Relaxed structures: I-4 Ni3P(110) on Fm-3m NaBr(100)

2 cells of Ni3P(110) on 3 of NaBr(100), with [001] along [011]; the film is strained by −0.1% and −3.5% in the plane and +2.4% along its normal. The learned potential PET-MAD placed the film on the substrate, for up to three pairs of terminations. DFT then relaxed up to 6 Å on each side of the interface, with the rest of the substrate held and the rest of the film rigid, and the same atoms of each slab alone.

The interface (21 Br, 21 Na, 48 Ni and 16 P atoms), relaxed in r2SCAN+rVV10:
106
Lattice="4.165 0 0 0 12.4949 0 0 0 44.8" pbc="T T F"
Br 2.084 2.077 6.676
Br 2.084 6.242 6.676
Br 2.084 10.407 6.676
Na 0.003 4.162 6.805
Na 0.003 8.327 6.805
Na 0.003 12.492 6.805
Na 2.091 2.085 9.666
Br 0 4.162 9.704
Na 2.091 6.25 9.666
Br 0 8.327 9.704
Na 2.091 10.415 9.666
Br 0 12.492 9.704
Na 0 0 12.636
Br 2.083 2.083 12.636
Na 0 4.165 12.636
Br 2.083 6.247 12.636
Na 0 8.33 12.636
Br 2.083 10.412 12.636
Br 0 0 15.581
Na 2.083 2.083 15.581
Br 0 4.165 15.581
Na 2.083 6.247 15.581
Br 0 8.33 15.581
Na 2.083 10.412 15.581
Na 0 0 18.526
Br 2.083 2.083 18.526
Na 0 4.165 18.526
Br 2.083 6.247 18.526
Na 0 8.33 18.526
Br 2.083 10.412 18.526
Br 0.003 0.005 21.443
Na 2.076 2.082 21.415
Na 2.05 6.223 21.443
Na 2.076 10.414 21.444
Br 4.14 4.161 21.479
Br 4.141 8.304 21.46
Br 2.117 2.063 24.334
Br 2.105 10.432 24.348
Br 1.912 6.168 24.423
Na 4.088 8.333 24.355
Na 0.073 12.461 24.372
Na 4.095 4.115 24.469
Ni 2.336 2.369 26.96
Ni 1.316 6.182 26.954
Ni 0.35 8.589 27.229
Ni 3.323 12.433 27.208
P 0.28 1.716 27.356
P 2.445 7.934 27.402
Ni 2.343 10.123 27.37
Ni 0.223 3.884 27.456
P 2.319 4.434 27.768
P 0.26 10.695 27.785
Ni 1.328 0.027 28.301
Ni 3.488 6.218 28.268
Ni 1.337 2.602 29.213
Ni 3.357 1.363 29.293
Ni 1.294 7.556 29.308
Ni 3.373 8.896 29.285
Ni 1.295 5.213 29.605
Ni 1.283 10.21 29.743
Ni 3.354 11.493 29.65
Ni 3.386 3.96 29.772
Ni 3.421 6.607 30.642
Ni 1.341 0.374 30.663
P 0.186 2.235 30.996
P 2.256 8.452 31.026
P 2.401 4.929 31.529
P 0.315 11.178 31.529
Ni 2.262 2.661 31.629
Ni 0.182 8.911 31.639
Ni 3.362 0.488 32.006
Ni 0.326 4.33 31.994
Ni 1.273 6.725 32.006
Ni 2.399 10.568 31.978
Ni 0.323 2.29 33.33
Ni 2.406 8.537 33.33
Ni 3.346 6.104 33.369
Ni 1.264 12.352 33.369
Ni 2.263 3.927 33.696
Ni 0.18 10.174 33.696
P 2.4 1.662 33.778
P 0.318 7.91 33.778
P 0.172 4.362 34.32
P 2.254 10.609 34.32
Ni 1.335 6.222 34.667
Ni 3.417 12.47 34.667
Ni 3.377 2.62 35.552
Ni 1.294 8.867 35.552
Ni 1.288 1.36 35.685
Ni 3.371 7.607 35.685
Ni 3.387 5.251 36.035
Ni 1.305 11.498 36.035
Ni 1.329 3.968 36.055
Ni 3.411 10.215 36.055
Ni 3.45 0.289 37.032
Ni 1.368 6.536 37.032
P 2.362 2.117 37.531
P 0.28 8.364 37.531
Ni 0.273 2.681 37.879
Ni 2.355 8.928 37.879
P 0.356 4.856 38.01
P 2.439 11.103 38.01
Ni 1.287 0.377 38.17
Ni 2.431 4.197 38.189
Ni 3.369 6.625 38.17
Ni 0.349 10.444 38.189

The strained slab of I-4 Ni3P(110) alone (48 Ni and 16 P atoms), relaxed in r2SCAN+rVV10:
64
Lattice="4.165 0 0 0 12.4949 0 0 0 25.6" pbc="T T F"
Ni 2.405 2.379 7.257
Ni 1.257 6.192 7.272
Ni 0.322 8.626 7.257
Ni 3.34 12.44 7.272
P 0.337 1.708 7.407
P 2.419 7.955 7.407
Ni 0.26 3.877 7.577
Ni 2.342 10.125 7.577
P 2.352 4.462 7.886
P 0.269 10.709 7.886
Ni 1.349 0.033 8.408
Ni 3.432 6.281 8.408
Ni 3.369 1.344 9.399
Ni 1.311 2.613 9.391
Ni 1.287 7.592 9.399
Ni 3.393 8.861 9.391
Ni 1.278 5.231 9.748
Ni 3.36 11.478 9.748
Ni 3.368 3.951 9.881
Ni 1.286 10.199 9.88
Ni 1.336 0.358 10.779
Ni 3.418 6.605 10.779
P 0.167 2.205 11.135
P 2.25 8.452 11.135
P 2.392 4.92 11.649
P 0.309 11.167 11.649
Ni 2.255 2.652 11.761
Ni 0.173 8.899 11.761
Ni 3.351 0.472 12.133
Ni 0.315 4.317 12.109
Ni 1.269 6.72 12.133
Ni 2.397 10.565 12.109
Ni 0.315 2.282 13.454
Ni 3.338 6.097 13.493
Ni 2.397 8.53 13.454
Ni 1.255 12.345 13.493
Ni 2.254 3.919 13.82
Ni 0.172 10.167 13.82
P 2.392 1.655 13.901
P 0.309 7.903 13.901
P 0.163 4.355 14.444
P 2.246 10.602 14.444
Ni 1.326 6.215 14.79
Ni 3.409 12.463 14.79
Ni 3.368 2.613 15.676
Ni 1.286 8.86 15.676
Ni 1.28 1.353 15.809
Ni 3.362 7.6 15.809
Ni 1.32 3.961 16.178
Ni 3.379 5.244 16.158
Ni 3.402 10.208 16.178
Ni 1.296 11.491 16.158
Ni 3.442 0.282 17.155
Ni 1.359 6.529 17.155
P 2.354 2.109 17.654
P 0.271 8.357 17.654
Ni 0.264 2.673 18.002
Ni 2.347 8.921 18.002
P 0.348 4.849 18.134
P 2.43 11.096 18.134
Ni 1.278 0.37 18.293
Ni 2.422 4.189 18.312
Ni 3.361 6.617 18.293
Ni 0.34 10.437 18.312
